Relaxed surfaces of TiWC2 (R-3m)

Miller indices refer to the conventional cell with roughly a = 3.0 Å, c = 31.5 Å. A slab's termination, or an adsorbate's site, needn't be the most stable one. Unless it was free, the lattice is the bulk crystal's, which may come from another functional.

A (10-14) slab (20 C, 10 Ti and 10 W atoms), relaxed in PBEsol:
40
Lattice="2.9779 0 0 0 11.1119 0 0 0 26.2413" pbc="T T F"
W 0 6.702 7.511
C 1.489 8.106 7.706
C 1.489 2.52 8.14
Ti 0 3.911 8.205
Ti 0 9.546 8.28
C 1.489 5.552 8.563
C 1.489 10.983 8.569
W 0 1.331 9.073
W 1.489 7.37 9.818
C 0 8.858 10.221
C 0 3.216 10.293
Ti 1.489 4.754 10.648
Ti 1.489 10.321 10.696
C 0 0.664 11.098
C 0 6.325 11.053
W 1.489 2.155 11.523
W 0 8.164 12.266
C 1.489 3.994 12.735
C 1.489 9.644 12.696
Ti 0 0 13.121
Ti 0 5.556 13.121
C 1.489 1.468 13.545
C 1.489 7.118 13.506
W 0 2.948 13.975
W 1.489 8.957 14.718
C 0 10.447 15.143
C 0 4.787 15.189
Ti 1.489 0.791 15.545
Ti 1.489 6.358 15.593
C 0 7.896 15.949
C 0 2.253 16.02
W 1.489 3.742 16.423
W 0 9.781 17.168
C 1.489 0.129 17.672
C 1.489 5.56 17.678
Ti 0 1.566 17.961
Ti 0 7.201 18.037
C 1.489 8.592 18.101
C 1.489 3.006 18.535
W 0 4.41 18.731

A (10-17) slab (40 C, 20 Ti and 20 W atoms), relaxed in PBEsol:
80
Lattice="2.9779 0 0 0 24.3195 0 0 0 26.096" pbc="T T F"
Ti 1.489 23.559 7.517
C 0 0.816 7.697
C 0 22.126 7.691
C 0 16.465 8.286
C 1.489 4.189 8.412
W 1.489 15.026 8.381
W 0 2.655 8.482
C 1.489 7.337 8.616
Ti 1.489 18.02 8.56
C 0 19.518 8.578
Ti 0 5.686 8.658
W 1.489 21.08 8.801
W 0 8.684 8.977
C 0 10.808 9.578
Ti 1.489 12.367 9.553
C 0 14.079 9.62
C 1.489 23.12 9.701
Ti 0 0.343 9.78
C 1.489 1.981 9.915
W 0 16.157 10.484
C 1.489 17.714 10.589
W 1.489 3.983 10.656
C 0 5.496 10.716
Ti 0 19.257 10.784
Ti 1.489 6.985 10.874
C 1.489 20.759 10.924
C 0 8.512 10.953
W 1.489 10.097 11.03
W 0 22.291 11.094
C 1.489 12.152 11.736
Ti 0 13.757 11.799
C 1.489 15.379 11.894
C 0 24.317 11.964
Ti 1.489 1.615 12.052
C 0 3.214 12.096
W 1.489 17.44 12.726
W 0 5.254 12.875
C 1.489 6.796 12.948
C 0 18.976 12.882
Ti 0 8.331 13.048
Ti 1.489 20.491 13.048
C 1.489 9.866 13.148
W 0 11.408 13.221
C 0 22.006 13.214
W 1.489 23.542 13.37
C 0 13.449 14
Ti 1.489 15.047 14.044
C 0 16.665 14.132
C 1.489 1.284 14.202
Ti 0 2.905 14.297
C 1.489 4.51 14.36
W 0 18.691 15.002
W 1.489 6.565 15.066
C 0 8.151 15.143
Ti 1.489 9.677 15.222
C 1.489 20.223 15.172
Ti 0 21.725 15.312
C 0 11.166 15.38
W 1.489 12.679 15.44
C 1.489 23.268 15.507
W 0 0.506 15.612
C 1.489 14.681 16.181
Ti 0 16.319 16.316
C 1.489 17.862 16.395
C 0 2.583 16.476
Ti 1.489 4.295 16.543
C 0 5.854 16.518
W 0 7.978 17.119
W 1.489 19.902 17.295
Ti 0 10.977 17.438
C 1.489 9.325 17.48
C 0 21.464 17.518
Ti 1.489 22.962 17.536
W 0 14.007 17.614
W 1.489 1.636 17.715
C 1.489 12.474 17.684
C 0 0.198 17.81
C 0 15.846 18.399
C 0 18.856 18.405
Ti 1.489 17.423 18.579

A (1 0 -1 10) slab (24 C, 12 Ti and 12 W atoms), relaxed in PBEsol:
48
Lattice="2.9779 0 0 0 13.6216 0 0 0 25.2928" pbc="T T F"
C 1.489 8.723 7.42
Ti 1.489 0.37 7.634
C 0 1.872 7.598
W 0 10.135 7.566
C 1.489 5.495 7.681
Ti 0 7.058 7.688
C 0 12.31 7.816
W 0 3.979 7.988
W 1.489 11.837 9.374
C 1.489 3.55 9.493
C 0 10.241 9.539
Ti 0 1.902 9.655
C 0 7.189 9.72
Ti 1.489 8.711 9.684
C 1.489 0.333 9.826
W 1.489 5.658 9.891
C 0 5.145 11.439
W 0 13.426 11.387
C 1.489 11.901 11.522
Ti 0 10.384 11.648
Ti 1.489 3.553 11.664
C 1.489 8.842 11.764
C 0 1.949 11.88
W 0 7.297 11.881
W 1.489 1.442 13.412
C 1.489 6.79 13.413
C 0 13.518 13.529
Ti 0 5.186 13.629
Ti 1.489 11.976 13.645
C 0 10.46 13.771
C 1.489 3.594 13.854
W 1.489 8.935 13.905
W 0 3.081 15.402
C 0 8.406 15.466
Ti 0 0.028 15.609
C 1.489 1.55 15.573
Ti 1.489 6.837 15.638
C 0 5.189 15.799
C 1.489 12.12 15.753
W 0 10.523 15.919
W 1.489 4.76 17.305
C 1.489 10.051 17.477
Ti 1.489 1.681 17.605
C 0 3.244 17.611
C 1.489 6.867 17.695
Ti 0 8.369 17.659
W 1.489 12.226 17.726
C 0 0.016 17.872

A (10-11) slab (16 C, 8 Ti and 8 W atoms), relaxed in PBEsol with the first 13 atoms held:
32
Lattice="2.9779 0 0 -1.4889 10.6014 0 0 0 25.2372" pbc="T T F"
Ti 1.489 0.209 10.694
C 0 4.192 11.233
C 0 1.543 11.448
W 1.489 8.339 11.758
Ti 1.489 5.614 11.98
W 1.489 2.889 12.201
C 0 9.686 12.511
C 0 7.037 12.726
Ti 0 0.418 13.265
C 1.489 4.401 13.803
C 1.489 1.752 14.019
W 0 8.548 14.328
Ti 0 5.823 14.55
C 0 9.065 7.547
Ti 1.489 10.508 8.152
C 1.489 1.279 8.75
C 1.489 3.954 8.972
W 0 8.241 9.256
Ti 0 5.314 9.361
W 0 2.602 9.602
C 1.489 6.812 9.952
C 1.489 9.529 9.974
W 0 3.098 14.762
C 1.489 9.916 15.105
C 1.489 7.231 15.286
Ti 1.489 0.669 15.836
C 0 4.601 16.379
C 0 1.929 16.661
W 1.489 8.644 16.796
W 1.489 3.261 17.177
Ti 1.489 6.042 17.178
C 0 7.49 17.573
